Relaxed point defects in Ag2HgSnSeS3 (Cm)

Each is one defect in a periodic cell, named by the atoms that it adds and removes. Nearby atoms may have rearranged, and its site needn't be the most stable one. Unless it was free, the lattice is the bulk crystal's, which may come from another functional.

One interstitial Hg atom (Ag12Hg7S18Se6Sn6, charge +2), loosely relaxed in r2SCAN+rVV10:
49
Lattice="8.2062 -4.0473 -5.9861 -8.2904 4.0473 -5.9956 8.2483 8.0946 0.0047" pbc="T T T"
Ag 0.029 1.882 -10.599
S 6.184 6.187 -10.516
S 2.332 2.125 -10.365
Hg 5.876 4.048 -9.104
Sn 10.072 4.049 -9.061
Sn 1.994 4.124 -8.977
Sn 5.923 8.036 -8.982
Hg 1.754 -0.089 -8.907
S 4.045 0.043 -7.664
S 8.101 3.943 -7.694
S -0.05 4.068 -7.685
Se 7.966 0.404 -7.641
S 3.944 8.112 -7.644
Se 12.094 3.943 -7.502
Se -4.429 3.952 -7.434
Se 3.941 4.169 -7.357
Se 7.902 8.066 -7.355
Se -0.285 8.206 -7.448
Ag -4.168 6.275 -6.269
Ag 4.214 -1.917 -6.204
Ag -0.073 5.956 -6.069
Ag 4.156 1.905 -6.027
Ag 0.083 2.237 -6.036
Ag 8.38 5.766 -6.045
Ag 12.47 1.806 -5.905
Ag 4.166 6.393 -5.873
Ag 4.212 9.851 -5.896
Ag 0.096 10.385 -5.863
Ag 8.297 2.409 -5.722
S -2.182 6.081 -4.708
S 10.421 6.076 -4.675
S 1.974 6.264 -4.669
S 2.068 1.896 -4.575
S 6.265 5.947 -4.646
S 5.989 -2.131 -4.461
S 10.378 1.946 -4.521
S 6.136 2.125 -4.517
S -1.987 2.166 -4.545
S 2.112 10.054 -4.493
Hg 5.694 8.047 -3.358
Hg 2.024 4.126 -3.327
Sn 2.05 -0.119 -3.213
Sn -2.337 4.183 -3.243
Sn 6.054 4.094 -3.09
Hg 10.039 4.064 -3.082
Hg 5.979 0.094 -2.98
S 8.2 7.787 -1.901
S 4.052 4.176 -1.744
Hg -0.167 1.995 -1.442

One interstitial Sn atom (Ag12Hg6S18Se6Sn7, charge +4), loosely relaxed in r2SCAN+rVV10:
49
Lattice="8.2062 -4.0473 -5.9861 -8.2904 4.0473 -5.9956 8.2483 8.0946 0.0047" pbc="T T T"
S 6.333 6.376 -10.73
S 1.989 2.107 -10.564
Hg 1.785 -0.036 -9.15
Hg 5.157 5.017 -9.197
Sn 6.113 8.276 -9.159
Sn 1.678 3.986 -9.079
S 4.104 -0.119 -7.822
Sn 6.588 2.221 -7.831
S 4.113 8.037 -7.809
S 8.178 4.141 -7.703
Se 7.995 -0.082 -7.644
S -0.181 3.984 -7.567
Se 8.034 7.969 -7.502
Se 3.721 3.984 -7.424
Se 12.111 4.024 -7.392
Se -0.244 8.108 -7.396
Se -4.425 4.137 -7.344
Ag 4.195 9.889 -6.172
Ag 0.348 10.408 -6.169
Ag 4.485 1.697 -6.058
Ag 12.512 1.741 -6.077
Ag 8.274 -2.222 -6.011
Ag 4.174 -1.804 -5.996
Ag 0.264 2.035 -6.045
Ag 0.027 5.879 -5.975
Ag 4.147 6.32 -6.024
Ag 8.25 5.858 -5.832
Ag 8.63 2.858 -5.564
Ag -3.963 6.306 -5.642
S -1.955 1.714 -4.811
S 2.315 1.89 -4.676
S 6.221 -1.925 -4.596
S 6.115 5.874 -4.564
S 2.066 6.133 -4.584
S 10.355 6.157 -4.561
S 2.203 9.992 -4.602
S 6.401 2.059 -4.516
S 10.54 1.883 -4.432
S -1.947 5.796 -4.341
Sn -2.217 3.523 -3.33
Hg 2.111 4.012 -3.173
Sn 2.022 0.011 -3.119
Sn 2.048 8.068 -3.143
Sn 6.084 3.997 -3.032
Hg 10.091 4.104 -3.025
Hg 5.948 7.889 -3.011
Hg 5.893 -0.012 -2.927
S -0.01 0.101 -1.786
S 4.141 3.863 -1.609

One interstitial Sn atom (Ag12Hg6S18Se6Sn7, charge +2), loosely relaxed in r2SCAN+rVV10:
49
Lattice="8.2062 -4.0473 -5.9861 -8.2904 4.0473 -5.9956 8.2483 8.0946 0.0047" pbc="T T T"
S 2.355 2.152 -10.474
S 6.052 6.303 -10.539
Hg 1.769 0.032 -9.078
Sn 9.77 4.083 -9.059
Sn 1.958 4.064 -9.031
Hg 5.766 4.262 -9.033
Sn 6.056 8.178 -9.002
Hg -2.147 4.102 -8.878
S 4.092 0.07 -7.804
Se 7.94 0.009 -7.569
S 0.04 3.97 -7.574
S 4.078 8.28 -7.638
S 7.922 4.023 -7.545
Se -0.171 8.198 -7.527
Se 11.761 4.245 -7.443
Se 8.03 8.143 -7.388
Se -4.208 3.88 -7.306
Se 3.845 4.158 -7.324
Ag -3.958 6.253 -6.262
Ag 4.221 1.822 -6.07
Ag 12.376 1.992 -6.071
Ag 0.142 5.971 -6.136
Ag 8.507 5.93 -6.021
Ag 4.07 6.458 -5.96
Ag -0.114 10.361 -5.959
Ag 8.298 2.135 -5.925
Ag 4.384 -1.464 -5.837
Ag 0.088 2.189 -5.808
Ag 8.608 -2.631 -5.605
Ag 4.208 9.74 -5.569
S 6.284 5.872 -4.666
S -1.959 6.361 -4.71
S 10.495 6.18 -4.58
S 6.416 -2.035 -4.469
S 2.207 1.916 -4.536
S 10.34 1.923 -4.543
S 6.193 1.996 -4.538
S 2.022 6.203 -4.485
S 1.936 10.021 -4.539
S -1.975 2.298 -4.379
Sn -2.212 4.485 -3.285
Hg 5.001 7.243 -3.221
Sn 2.254 -0.008 -3.074
Sn 6.152 3.947 -3.13
Hg 1.929 3.998 -3.1
Hg 10.215 4.035 -3.112
Sn -1.719 1.613 -1.763
S 4.163 4.174 -1.752
S 0.252 -0.035 -1.713

S in place of one Ag atom (Ag11Hg6S19Se6Sn6, charge +1), loosely relaxed in r2SCAN+rVV10:
48
Lattice="8.2062 -4.0473 -5.9861 -8.2904 4.0473 -5.9956 8.2483 8.0946 0.0047" pbc="T T T"
S 6.201 6.17 -10.62
S 1.826 1.997 -10.143
Hg 6.078 4.037 -9.128
Sn 1.888 4.272 -9.011
Sn 6.109 7.924 -8.974
Hg 1.916 -0.478 -8.707
S 4.036 8.063 -7.783
S 8.239 4.049 -7.688
Se 7.963 -0.196 -7.606
S 4.174 -0.046 -7.641
S -0.05 4.126 -7.588
Se -4.415 3.995 -7.483
Se 12.235 4.045 -7.52
Se 3.941 4.064 -7.535
Se -0.227 8.163 -7.517
Se 8.022 8.066 -7.308
Ag 8.276 2.011 -6.235
Ag 4.278 1.866 -6.05
Ag 0.059 10.456 -6.108
Ag 4.632 -1.896 -5.967
Ag 12.406 1.822 -5.989
Ag -4.502 6.213 -5.97
Ag 4.155 6.282 -6.005
Ag 4.074 9.827 -6.039
Ag 0.067 2.26 -5.939
Ag 8.464 5.807 -5.889
Ag -0.099 6.016 -5.91
S 8.337 -2.35 -5.219
S 2.171 1.952 -4.671
S 10.256 1.979 -4.658
S -2.117 2.156 -4.703
S -2.31 6.024 -4.685
S 6.235 5.986 -4.66
S 10.624 6.17 -4.689
S 6.277 2.206 -4.608
S 2.043 6.155 -4.622
S 2.026 9.979 -4.587
S 6.493 -2.054 -4.253
Sn 1.994 0.005 -3.248
Sn -2.173 4.078 -3.224
Hg 10.052 4.146 -3.207
Hg 6.09 8.137 -3.199
Hg 1.869 4.044 -3.134
Sn 6.059 4.135 -3.115
Sn 2.008 8.039 -3.103
Hg 6.005 0.5 -2.805
S 0.047 0.053 -1.885
S 4.084 4.029 -1.709

S in place of one Sn atom (Ag12Hg6S19Se6Sn5, charge +2), relaxed in r2SCAN+rVV10:
48
Lattice="8.2062 -4.0473 -5.9861 -8.2904 4.0473 -5.9956 8.2483 8.0946 0.0047" pbc="T T T"
S 2.124 2.126 -10.666
S 6.115 6.187 -10.527
Hg 1.591 0.017 -9.374
Hg 6.024 3.907 -9.201
Sn 1.973 4.039 -9.141
Sn 5.964 8.103 -9.048
S 5.905 0.005 -8.776
S 0.036 4.033 -7.712
S 8.22 4.096 -7.669
S 4.343 0.02 -7.565
S 4.027 8.17 -7.594
Se 7.799 0 -7.497
Se 12.231 4.018 -7.51
Se 3.978 4.079 -7.55
Se 8.023 8.012 -7.496
Se -0.276 8.174 -7.461
Se -4.35 4.05 -7.386
Ag 0.116 2.115 -6.116
Ag 0.104 5.968 -6.123
Ag 8.279 -2.222 -5.983
Ag 4.158 -1.971 -5.977
Ag 12.44 1.794 -6.017
Ag 8.28 2.217 -6.028
Ag 4.099 6.253 -5.958
Ag 4.112 2.001 -5.94
Ag 8.252 5.842 -5.887
Ag -3.779 6.246 -5.876
Ag 0.022 10.384 -5.915
Ag -3.833 1.868 -5.843
S 10.314 1.936 -4.612
S -1.803 2.163 -4.598
S -1.785 5.945 -4.591
S 2.156 10.013 -4.624
S 6.205 -2.086 -4.504
S 2.036 1.936 -4.526
S 6.199 2.095 -4.534
S 6.13 5.969 -4.545
S 2.026 6.151 -4.521
S 10.326 6.172 -4.544
Hg 6.033 8.264 -3.214
Sn 6.011 4.043 -3.081
Hg 10.12 4.021 -3.065
Sn 1.984 8.121 -3.068
Sn 1.986 -0.011 -3.041
Hg 5.996 0.013 -3
Hg 1.809 4.045 -3.039
S 8.233 8.091 -1.685
S 4.048 3.939 -1.638

S in place of one Sn atom (Ag12Hg6S19Se6Sn5, charge +1, atomic moments summing to 0.8 μB), relaxed in r2SCAN+rVV10:
48
Lattice="8.2062 -4.0473 -5.9861 -8.2904 4.0473 -5.9956 8.2483 8.0946 0.0047" pbc="T T T"
S 2.112 2.129 -10.64
S 6.137 6.195 -10.524
Hg 1.565 0.014 -9.372
Hg 5.988 3.918 -9.215
Sn 1.953 4.04 -9.116
Sn 5.969 8.096 -9.039
S 5.945 0.005 -8.771
S 0.001 4.029 -7.714
S 8.197 4.095 -7.68
S 4.337 0.018 -7.605
S 4.012 8.152 -7.622
Se 7.813 0.005 -7.451
Se 12.218 4.026 -7.484
Se 3.96 4.07 -7.53
Se 8.019 8.021 -7.474
Se -4.362 4.044 -7.389
Se -0.276 8.17 -7.446
Ag 0.14 2.132 -6.096
Ag 0.131 5.949 -6.114
Ag 8.29 -2.243 -5.993
Ag 4.184 -1.927 -5.984
Ag 12.45 1.789 -6.01
Ag 4.157 1.962 -5.962
Ag 8.299 2.245 -6.022
Ag 4.127 6.264 -5.977
Ag 8.273 5.832 -5.891
Ag -3.819 6.261 -5.905
Ag 4.398 9.934 -5.887
Ag 0.049 10.384 -5.917
S 10.326 1.932 -4.587
S -1.835 2.13 -4.618
S -1.821 5.964 -4.61
S 2.167 10.01 -4.592
S 6.221 -2.102 -4.496
S 2.083 1.931 -4.52
S 6.221 2.112 -4.519
S 6.151 5.959 -4.539
S 2.06 6.163 -4.506
S 10.348 6.181 -4.547
Hg 5.999 8.239 -3.222
Hg 1.775 4.049 -3.068
Hg 10.09 4.039 -3.082
Sn 6.011 4.05 -3.062
Sn 1.977 -0.007 -3.039
Hg 5.974 0.02 -3.023
Sn 1.979 8.117 -3.047
S 4.032 3.963 -1.655
S 8.219 8.086 -1.699

Se in place of one Ag atom (Ag11Hg6S18Se7Sn6, charge +3), loosely relaxed in r2SCAN+rVV10:
48
Lattice="8.2062 -4.0473 -5.9861 -8.2904 4.0473 -5.9956 8.2483 8.0946 0.0047" pbc="T T T"
S 6.264 6.102 -10.621
S 2.023 2.096 -10.426
Hg 5.665 3.992 -9.26
Sn 1.78 4.138 -9.034
Sn 6.208 7.909 -9.035
Hg 2.034 -0.199 -8.939
S 7.994 4.022 -7.818
S 4.187 8.148 -7.764
S -0.223 3.988 -7.712
S 4.186 0.052 -7.554
Se 11.962 4.032 -7.457
Se 3.791 4.116 -7.466
Se -4.526 3.856 -7.415
Se 8.148 8.085 -7.402
Se -0.135 8.174 -7.407
Se 8.091 0.055 -7.261
Ag 8.41 2.403 -6.067
Ag 8.408 5.759 -6.113
Ag 0.035 5.853 -6.06
Ag 0.191 10.505 -6.09
Ag 4.312 -1.886 -5.974
Ag 12.469 1.853 -5.972
Ag 4.271 1.977 -5.96
Ag 0.18 2.262 -5.96
Ag -4.135 6.061 -5.967
Ag 4.141 6.346 -5.99
Se 8.309 -2.627 -5.856
Ag 4.361 9.758 -5.865
S 6.462 -2.249 -4.701
S 10.341 1.966 -4.554
S -2.052 5.922 -4.582
S 6.249 6.033 -4.64
S 2.039 6.102 -4.575
S 10.406 6.169 -4.642
S 2.133 9.997 -4.603
S 2.166 2.008 -4.518
S -1.9 2.146 -4.489
S 6.297 2.275 -4.52
Hg 5.579 8.097 -3.291
Sn 1.912 0.01 -3.195
Hg 10.167 4.099 -3.102
Sn 1.813 8.049 -3.147
Sn -2.084 4.067 -3.012
Sn 6.143 4.219 -3.04
Hg 1.99 4.087 -2.936
Hg 5.765 0.596 -2.788
S 8.033 7.961 -1.954
S 4.209 3.998 -1.599

Se in place of one Ag atom (Ag11Hg6S18Se7Sn6, charge +1), loosely relaxed in r2SCAN+rVV10:
48
Lattice="8.2062 -4.0473 -5.9861 -8.2904 4.0473 -5.9956 8.2483 8.0946 0.0047" pbc="T T T"
Se 0.128 1.528 -11.315
S 6.178 6.166 -10.606
S 2.01 2.022 -10.126
Hg 6.044 4.052 -9.1
Sn 1.917 4.268 -9.01
Sn 6.069 7.948 -8.984
Hg 1.895 -0.457 -8.664
S 4.007 8.048 -7.773
S 8.226 4.052 -7.68
Se 7.937 -0.209 -7.6
S 4.17 -0.03 -7.628
S -0.056 4.065 -7.641
Se -4.394 3.991 -7.487
Se 12.2 4.021 -7.503
Se 3.939 4.087 -7.49
Se -0.217 8.142 -7.512
Se 7.983 8.095 -7.312
Ag 8.294 1.981 -6.259
Ag 0.058 10.396 -6.061
Ag 4.57 -1.918 -5.998
Ag 12.391 1.788 -5.976
Ag 4.281 1.879 -6.032
Ag -0.066 5.955 -5.965
Ag -4.428 6.237 -6.004
Ag 4.18 6.298 -5.966
Ag 4.073 9.822 -6.045
Ag 0.081 2.269 -5.905
Ag 8.46 5.822 -5.909
S -2.125 2.186 -4.703
S -2.249 6.048 -4.681
S 10.592 6.2 -4.678
S 2.179 1.97 -4.637
S 10.249 1.984 -4.648
S 6.295 2.236 -4.62
S 6.259 6.029 -4.628
S 2.042 6.158 -4.622
S 2.044 9.993 -4.561
S 6.445 -2.086 -4.333
Sn 1.992 0.027 -3.215
Sn -2.188 4.11 -3.22
Hg 10.045 4.172 -3.217
Hg 6.019 8.201 -3.199
Hg 1.837 4.075 -3.121
Sn 6.074 4.154 -3.112
Sn 1.984 8.041 -3.103
Hg 6.006 0.491 -2.861
S 8.262 8.08 -1.888
S 4.085 4.041 -1.733

Ag in place of one S atom (Ag13Hg6S17Se6Sn6, charge +1), relaxed in r2SCAN+rVV10:
48
Lattice="8.2062 -4.0473 -5.9861 -8.2904 4.0473 -5.9956 8.2483 8.0946 0.0047" pbc="T T T"
S 2.135 2.225 -10.729
S 6.178 6.195 -10.53
Hg 1.517 0.367 -9.282
Hg 6.039 3.948 -9.26
Sn 1.972 4.107 -9.144
Sn 5.998 8.089 -9.03
Sn 5.762 0.051 -8.921
Ag 3.617 -1.408 -8.367
S -0.008 4.072 -7.797
S 8.193 3.987 -7.712
Se 3.982 3.897 -7.583
Se 12.251 4.052 -7.615
S 4.057 8.136 -7.609
Se 8.028 8.018 -7.451
Se 7.907 0.032 -7.424
Se -4.333 3.995 -7.437
Se -0.22 8.104 -7.351
Ag 0.105 2.24 -6.163
Ag 8.295 -2.172 -6.054
Ag 4.193 6.125 -6.136
Ag -3.871 6.263 -6.083
Ag 12.505 1.783 -6.019
Ag 8.442 2.177 -6.004
Ag 0.154 5.779 -5.998
Ag 8.204 5.771 -5.992
Ag 0.106 10.341 -5.886
Ag 4.295 9.929 -5.834
Ag 12.363 5.822 -5.684
Ag 4.172 2.304 -5.533
S -1.864 2.264 -4.58
S -1.941 5.874 -4.591
S 6.156 5.958 -4.565
S 2.167 6.056 -4.575
S 10.218 6.175 -4.556
S 6.27 -2.119 -4.513
S 1.989 1.902 -4.546
S 10.444 2.025 -4.548
S 6.366 2.159 -4.498
S 2.134 10.017 -4.445
Hg 6.247 8.207 -3.319
Hg 5.97 0.041 -3.102
Sn 1.935 7.96 -3.113
Sn 1.983 -0.011 -3.045
Hg 1.718 4.009 -3.04
Sn 6.121 4.089 -3.012
Hg 10.106 4.075 -3.005
S 4.073 4.056 -1.738
S 8.26 8.052 -1.652

Ag in place of one S atom (Ag13Hg6S17Se6Sn6, charge -1), loosely relaxed in r2SCAN+rVV10:
48
Lattice="8.2062 -4.0473 -5.9861 -8.2904 4.0473 -5.9956 8.2483 8.0946 0.0047" pbc="T T T"
S 6.015 6.135 -10.609
S 2.144 1.919 -10.409
Sn 1.976 3.942 -9.188
Hg 6.141 3.905 -9.243
Sn 5.982 8.071 -9.135
Ag 3.461 -1.351 -8.816
Se 8.265 7.98 -8.088
S 0.042 3.975 -7.737
S 8.269 4.094 -7.701
Se 12.213 4.078 -7.672
S 4.046 8.099 -7.69
Se 4.014 3.973 -7.595
Se -4.3 4.06 -7.472
Se 7.741 -0.138 -7.363
Se -0.237 8.295 -7.382
Hg 2.856 0.51 -6.931
Ag 0.241 1.801 -6.363
Ag 8.33 2.122 -6.18
Ag 0.188 5.952 -6.231
Ag 8.121 6.238 -6.18
Ag 12.308 1.83 -6.086
Ag 4.135 6.173 -6.093
Ag 12.129 6.164 -6.009
Ag 4.386 9.937 -5.994
Ag -4.06 6.308 -5.902
Ag 8.372 -2.285 -5.744
Ag 0.023 10.559 -5.728
Ag 4.101 2.516 -5.39
S -1.724 2.113 -4.814
S 6.02 -2.137 -4.667
S -1.863 5.909 -4.714
S 2.146 9.82 -4.734
S 10.274 1.92 -4.571
S 2.082 5.95 -4.567
S 6.154 5.957 -4.597
S 6.346 2.151 -4.478
S 10.085 6.157 -4.503
S 1.891 2.002 -4.37
Hg 6.195 8.219 -3.324
Sn -2.414 3.976 -3.222
Sn 1.931 7.963 -3.233
Hg 6.08 -0.079 -3.105
Sn 1.958 -0.026 -3.012
Hg 10.088 3.966 -3.03
Sn 6.11 4.093 -3.029
Hg 1.624 4.121 -2.827
S 4.073 3.998 -1.725
S -0.019 0.039 -1.635

Ag in place of one S atom (Ag13Hg6S17Se6Sn6, charge -3), loosely relaxed in r2SCAN+rVV10:
48
Lattice="8.2062 -4.0473 -5.9861 -8.2904 4.0473 -5.9956 8.2483 8.0946 0.0047" pbc="T T T"
S 1.914 2.313 -10.586
S 6.11 6.202 -10.493
Hg 6.012 3.925 -9.217
Sn 1.922 4.272 -9.201
Sn 5.944 8.072 -8.96
Sn 6.005 -0.075 -8.907
Ag 3.617 -1.352 -8.287
Hg 2.093 0.904 -8.234
S 8.262 3.923 -7.751
S -0.05 4.168 -7.784
Se 12.345 4.142 -7.736
Se 8.259 -0.031 -7.601
Se 3.878 3.922 -7.584
S 3.951 8.079 -7.618
Se -4.292 4.021 -7.473
Se 7.831 7.961 -7.359
Se -0.184 8.518 -6.974
Ag 4.313 0.74 -6.634
Ag 0.296 2.193 -6.204
Ag 8.186 -2.191 -6.054
Ag 0.044 6.049 -6.126
Ag 4.242 6.095 -6.063
Ag 8.094 5.672 -5.986
Ag 8.131 2.065 -5.927
Ag 12.337 2.115 -5.943
Ag -4.108 6.288 -5.941
Ag 4.316 9.858 -5.906
Ag 12.282 5.917 -5.655
Ag 0.192 10.85 -5.576
S 5.821 1.816 -5.133
S -1.774 2.263 -4.753
S 2.258 1.873 -4.641
S -2.018 5.853 -4.596
S 2.109 6.055 -4.599
S 6.204 -2.182 -4.476
S 10.199 2.263 -4.528
S 10.126 6.184 -4.497
S 6.124 5.746 -4.438
S 2.265 10.098 -4.386
Hg 6.295 8.098 -3.75
Hg 5.999 0.219 -3.27
Sn 1.998 8.006 -3.193
Sn 2.001 0.061 -3.068
Hg 2.234 3.882 -3.066
Sn 6.286 3.691 -2.855
Hg 9.877 4.182 -2.784
S -0.014 0.002 -1.764
S 4.206 4.202 -1.499

Ag in place of one Se atom (Ag13Hg6S18Se5Sn6, charge +1), relaxed in r2SCAN+rVV10:
48
Lattice="8.2062 -4.0473 -5.9861 -8.2904 4.0473 -5.9956 8.2483 8.0946 0.0047" pbc="T T T"
S 1.999 2.149 -10.584
S 6.056 6.237 -10.55
Hg 2.16 0.004 -9.265
Hg 5.886 4.124 -9.159
Sn 1.906 4.048 -9.05
Sn 6.298 8.081 -8.926
S -0.112 3.924 -7.725
S 8.15 4.164 -7.744
S 4.156 8.116 -7.716
S 4.121 -0.005 -7.633
Se 8.059 -0.013 -7.468
Se 3.883 4.035 -7.451
Se 12.143 4.018 -7.482
Se -4.368 4.085 -7.463
Se -0.183 8.128 -7.491
Ag 0.121 -0.005 -7.179
Ag 8.299 2.287 -6.103
Ag 0.005 5.836 -6.121
Ag 4.189 -1.893 -6.005
Ag 4.275 1.848 -5.966
Ag 12.319 1.794 -5.997
Ag -4.05 6.285 -5.951
Ag 4.088 6.314 -6.03
Ag 4.135 9.925 -6.036
Ag 8.217 -2.245 -5.949
Ag -0.067 10.339 -5.939
Ag 0.072 2.484 -5.76
Ag 8.301 5.598 -5.772
S 2.123 1.894 -4.598
S 10.26 1.913 -4.553
S -2.096 2.114 -4.574
S -2.012 5.994 -4.556
S 6.13 5.964 -4.592
S 2.006 6.181 -4.597
S 10.336 6.205 -4.583
S 2.029 10.009 -4.604
S 6.161 -2.183 -4.528
S 6.28 2.1 -4.547
Hg 5.929 -0.058 -3.16
Sn 1.945 0.007 -3.066
Sn 6.112 4.03 -3.088
Hg 10.236 4.029 -3.066
Sn -2.116 4.063 -3.095
Hg 1.924 4.075 -3.116
Sn 1.957 8.09 -3.094
Hg 6.039 8.068 -3.083
S 4.125 4.018 -1.711
S 8.219 8.096 -1.686

Ag in place of one Se atom (Ag13Hg6S18Se5Sn6, charge -1), loosely relaxed in r2SCAN+rVV10:
48
Lattice="8.2062 -4.0473 -5.9861 -8.2904 4.0473 -5.9956 8.2483 8.0946 0.0047" pbc="T T T"
S 6.119 6.211 -10.608
S 2.094 1.958 -10.408
Sn 1.939 3.981 -9.171
Hg 5.91 4.092 -9.211
Sn 6.061 8.043 -8.888
S 4.146 -0.042 -8.004
S 8.205 4.133 -7.788
S 3.824 8.127 -7.792
Hg 1.36 0.241 -7.73
S -0.034 4.039 -7.742
Se 8.116 -0.205 -7.537
Se 3.905 4.009 -7.504
Se 12.145 4.022 -7.502
Se -4.294 4.069 -7.456
Se -0.278 8.324 -7.537
Ag 7.164 8.057 -6.412
Ag 8.193 2.141 -6.294
Ag 4.285 -1.71 -6.193
Ag 4.385 1.623 -6.19
Ag 0.09 6.037 -6.228
Ag 4.172 6.321 -6.124
Ag 12.367 1.807 -5.989
Ag 4.085 9.865 -5.995
Ag 0.365 2.393 -5.931
Ag -4.118 6.302 -5.926
Ag 8.371 -2.382 -5.808
Ag 8.465 5.571 -5.804
Ag 0.159 10.485 -5.8
S 10.21 1.864 -4.68
S -1.928 2.027 -4.749
S -1.929 5.982 -4.662
S 6.211 6.03 -4.674
S 6.155 -2.233 -4.596
S 6.282 2.075 -4.596
S 2.072 6.221 -4.644
S 10.493 6.2 -4.592
S 2.357 1.955 -4.54
S 2.158 10.237 -4.396
Hg 5.996 -0.152 -3.161
Hg 10.024 3.941 -3.201
Sn -2.021 4.02 -3.228
Sn 6.092 4.034 -3.181
Sn 2 8.201 -3.2
Sn 2.044 0.014 -3.108
Hg 1.966 4.168 -3.131
Hg 6.052 8.139 -3.032
S 0.051 -0.001 -1.731
S 4.159 4.037 -1.74

Ag in place of one Se atom (Ag13Hg6S18Se5Sn6, charge -3), loosely relaxed in r2SCAN+rVV10:
48
Lattice="8.2062 -4.0473 -5.9861 -8.2904 4.0473 -5.9956 8.2483 8.0946 0.0047" pbc="T T T"
S 6.11 6.213 -10.655
S 1.942 1.911 -10.281
Sn 1.927 3.996 -9.118
Hg 5.927 4.227 -9.118
Sn 6.013 8.127 -9.022
S 4.04 0.007 -8.006
S 3.772 8.033 -7.893
Hg 1.282 0.294 -7.814
S -0.055 3.991 -7.708
S 8.263 4.144 -7.724
Se 8.026 -0.093 -7.458
Se 12.2 4.001 -7.503
Se -0.542 8.204 -7.507
Se -4.285 3.909 -7.413
Se 3.901 4.01 -7.447
Ag 7.061 8.338 -6.587
Ag 4.161 -1.668 -6.222
Ag 4.422 1.614 -6.154
Ag 0.049 5.978 -6.186
Ag 8.737 6.002 -6.151
Ag 12.373 1.719 -6.091
Ag 8.159 2.236 -6.097
Ag 4.116 6.347 -6.019
Ag 4.236 9.642 -6.017
Ag 8.346 -2.259 -5.861
Ag 0.181 10.284 -5.874
Ag 0.38 2.485 -5.794
Ag -4.14 5.913 -5.605
S 6.439 6.508 -5.083
S 6.079 -2.181 -4.716
S 10.253 1.871 -4.612
S -1.918 2.133 -4.64
S 2.046 6.102 -4.571
S 2.359 1.932 -4.475
S 6.224 2.044 -4.492
S -1.909 6.064 -4.518
S 10.512 6.133 -4.47
S 2.205 10.107 -4.466
Sn 5.646 4.243 -3.256
Hg 5.947 -0.105 -3.224
Sn -2.084 4.072 -3.155
Sn 2.026 8.126 -3.184
Sn 2.05 -0.017 -3.058
Hg 6.107 7.966 -3.075
Hg 9.783 3.91 -3.034
Hg 2.027 4.127 -2.887
S 0.069 -0.01 -1.665
S 3.974 3.661 -1.372

Ag in place of one Sn atom (Ag13Hg6S18Se6Sn5, charge -3), relaxed in r2SCAN+rVV10:
48
Lattice="8.2062 -4.0473 -5.9861 -8.2904 4.0473 -5.9956 8.2483 8.0946 0.0047" pbc="T T T"
S 2.054 2.06 -10.501
S 6.141 6.172 -10.527
Hg 6.015 3.838 -9.235
Sn 1.981 4.018 -9.087
Sn 6.06 8.094 -9.069
Hg 2.142 -0.034 -8.855
S 0.016 4.044 -7.679
S 8.209 4.063 -7.687
S 4.057 8.083 -7.709
S 4.153 0.009 -7.51
Se 12.191 4.022 -7.479
Se -4.361 4.057 -7.474
Se 3.976 4.08 -7.5
Se -0.2 8.097 -7.457
Se 8.056 8.094 -7.521
Se 7.907 -0.012 -7.347
Ag 8.338 -2.185 -5.994
Ag 4.165 -1.869 -5.956
Ag 12.432 1.797 -6
Ag 0.09 2.179 -5.978
Ag 8.313 2.18 -6.029
Ag 0.114 5.867 -5.96
Ag 8.263 5.915 -6
Ag -4.094 6.339 -5.995
Ag 4.194 6.275 -5.98
Ag 4.127 9.902 -5.983
Ag 0.026 10.324 -5.968
Ag 4.164 1.882 -5.948
S -2.045 2.105 -4.735
S -2.029 5.979 -4.733
S 6.215 -2.119 -4.542
S 10.346 1.921 -4.549
S 2.094 2.003 -4.493
S 6.234 2.131 -4.535
S 6.213 5.978 -4.522
S 2.13 6.148 -4.514
S 10.296 6.182 -4.543
S 2.053 10.035 -4.529
Ag -2.217 4.041 -3.192
Hg 6.011 8.308 -3.23
Sn 1.944 0.04 -3.087
Hg 6.052 0.005 -3.056
Hg 10.138 4.049 -3.099
Sn 6.102 4.057 -3.067
Sn 1.984 8.095 -3.076
Hg 1.676 4.086 -2.898
S 4.094 4.064 -1.759
S 8.221 8.089 -1.692

Ag in place of one Sn atom (Ag13Hg6S18Se6Sn5, charge -2, atomic moments summing to 0.8 μB), relaxed in r2SCAN+rVV10:
48
Lattice="8.2062 -4.0473 -5.9861 -8.2904 4.0473 -5.9956 8.2483 8.0946 0.0047" pbc="T T T"
S 2.065 2.076 -10.523
S 6.156 6.156 -10.533
Hg 6.018 3.843 -9.212
Sn 1.976 4.028 -9.086
Sn 6.079 8.078 -9.076
Hg 2.14 -0.025 -8.892
S 0.009 4.046 -7.682
S 8.209 4.051 -7.682
S 4.084 8.068 -7.704
S 4.178 0.02 -7.519
Se 12.193 4.036 -7.48
Se -4.353 4.054 -7.481
Se 3.969 4.075 -7.504
Se -0.208 8.119 -7.469
Se 8.089 8.084 -7.52
Se 7.893 -0.02 -7.352
Ag 8.343 -2.191 -5.981
Ag 12.44 1.819 -5.99
Ag 0.056 2.174 -5.986
Ag 8.31 2.171 -6.012
Ag 0.083 5.888 -5.978
Ag 8.25 5.903 -5.994
Ag -4.083 6.327 -6.009
Ag 4.179 6.261 -5.964
Ag 4.133 9.898 -5.995
Ag 0.043 10.336 -5.955
Ag 4.165 -1.844 -5.946
Ag 4.149 1.874 -5.933
S -2.054 2.113 -4.713
S -2.042 5.971 -4.713
S 10.338 1.924 -4.564
S 10.296 6.178 -4.553
S 6.217 -2.128 -4.543
S 2.065 1.997 -4.51
S 6.217 2.138 -4.535
S 6.204 5.99 -4.527
S 2.095 6.146 -4.525
S 2.076 10.031 -4.533
Ag -2.198 4.038 -3.159
Hg 6.023 8.302 -3.205
Sn 1.953 0.032 -3.092
Hg 6.056 0.003 -3.062
Hg 10.151 4.048 -3.089
Sn 6.087 4.069 -3.073
Sn 1.986 8.09 -3.073
Hg 1.689 4.081 -2.915
S 4.082 4.078 -1.744
S 8.233 8.09 -1.694
